Relaxed structures: GaAs0.5Sb0.5/Al0.875Ga0.125As0.25Sb0.75 on AlAs0.25Sb0.75(001)

Each layer is strained to the substrate's lattice, and an alloy is one quasirandom cell.

Bulk Al0.875Ga0.125As0.25Sb0.75, strained in its (001) plane (14 Al, 4 As, 2 Ga and 12 Sb atoms), relaxed in r2SCAN+rVV10:
32
Lattice="8.5419 0 0 0 8.5419 0 0 0 12.05" pbc="T T T"
Al 0.015 4.152 0.639
Al 4.259 4.27 0.73
Al 8.54 0.091 0.821
Al 4.275 0.015 0.916
As 2.116 0.021 2.213
As 6.427 0.021 2.22
Sb 2.114 4.256 2.244
Sb 6.429 4.259 2.244
Al 2.133 2.019 3.675
Al 6.406 2.007 3.701
Al 2.119 6.529 3.654
Al 6.422 6.544 3.68
Sb 0.016 2.08 5.244
Sb 4.252 2.081 5.246
Sb 0.014 6.466 5.247
Sb 4.254 6.468 5.251
Al 0.005 4.269 6.728
Al 4.265 4.256 6.758
Al 0.111 0.006 6.871
Ga 4.179 0.024 6.88
As 2.125 0.025 8.318
Sb 6.418 0.015 8.308
Sb 6.424 4.237 8.319
Sb 2.117 4.252 8.321
Al 2.129 6.53 9.728
Al 2.035 2.018 9.821
Al 6.406 6.416 9.826
Ga 6.497 2.102 9.899
As 0.017 2.069 11.322
Sb 4.258 2.085 11.317
Sb 0.022 6.448 11.332
Sb 4.243 6.469 11.329

A superlattice of the two layers (22 Al, 20 As, 26 Ga and 28 Sb atoms), relaxed in r2SCAN:
96
Lattice="8.5419 0 0 0 8.5419 0 0 0 35.2516" pbc="T T T"
Ga 4.374 4.286 0.707
Ga 8.449 4.251 0.692
Ga 8.531 0.022 0.836
Ga 4.282 8.529 0.848
As 6.424 4.263 2.137
As 2.122 0.012 2.183
As 6.419 0.004 2.188
Sb 2.128 4.271 2.157
Ga 6.415 2.131 3.534
Ga 6.483 6.403 3.491
Ga 2.134 2.04 3.619
Ga 2.045 6.515 3.582
As 4.303 2.1 4.933
As 8.516 2.112 4.925
As 8.506 6.436 4.939
Sb 4.293 6.424 4.992
Ga 8.535 4.266 6.239
Ga 8.445 0.013 6.331
Ga 4.275 4.136 6.349
Ga 4.384 0.118 6.436
Sb 2.111 0.035 7.84
As 6.447 0.05 7.824
Sb 2.1 4.227 7.835
Sb 6.439 4.246 7.836
Ga 6.417 6.533 9.216
Ga 6.511 2.035 9.327
Ga 2.14 6.401 9.327
Ga 2.008 2.13 9.438
Sb 4.296 2.112 10.823
As 8.494 2.102 10.828
Sb 4.315 6.434 10.821
Sb 8.51 6.427 10.817
Ga 8.425 4.156 12.228
Ga 8.535 0.102 12.303
Ga 4.404 4.267 12.334
Ga 4.272 0.008 12.405
As 2.097 0.039 13.701
As 6.441 0.029 13.694
Sb 2.107 4.249 13.694
As 6.452 4.237 13.746
Ga 6.522 6.44 15.025
Ga 6.42 2.094 15.12
Ga 2.008 6.521 15.081
Ga 2.131 2.037 15.18
As 4.291 2.07 16.501
As 8.529 2.089 16.524
Sb 4.282 6.446 16.46
As 8.52 6.457 16.515
Al 4.284 4.159 17.82
Al 8.529 4.268 17.768
Al 8.52 0.008 17.937
Al 4.291 0.085 17.998
As 2.123 0.013 19.299
As 6.418 0.016 19.344
Sb 2.125 4.265 19.326
Sb 6.416 4.265 19.382
Al 2.112 2.02 20.765
Al 6.424 2.004 20.824
Al 2.148 6.529 20.759
Al 6.392 6.548 20.812
Sb 4.243 2.082 22.346
Sb 0.021 6.466 22.345
Sb 0.022 2.08 22.376
Sb 4.248 6.468 22.4
Al 4.262 4.245 23.888
Al 0.006 4.278 23.852
Ga 4.173 0.037 24.01
Al 0.11 8.539 23.995
Sb 6.417 0.015 25.445
As 2.119 0.026 25.454
Sb 6.424 4.239 25.453
Sb 2.115 4.252 25.453
Al 2.128 6.529 26.866
Al 2.033 2.019 26.96
Ga 6.497 2.103 27.046
Al 6.403 6.416 26.974
As 0.024 2.069 28.471
Sb 4.25 2.087 28.47
Sb 0.028 6.447 28.482
Sb 4.235 6.466 28.478
Al 0.027 4.149 29.846
Al 4.245 4.272 29.942
Al 0.01 0.093 30.028
Al 4.265 0.011 30.121
As 6.428 0.022 31.407
Sb 6.431 4.259 31.43
As 2.118 0.023 31.458
Sb 2.11 4.253 31.486
Al 2.145 2.019 32.941
Al 6.397 2.009 32.886
Al 2.109 6.528 32.91
Al 6.438 6.543 32.86
Sb 4.295 6.463 34.441
Sb 4.294 2.082 34.497
Sb 8.52 2.08 34.456
Sb 8.522 6.463 34.492
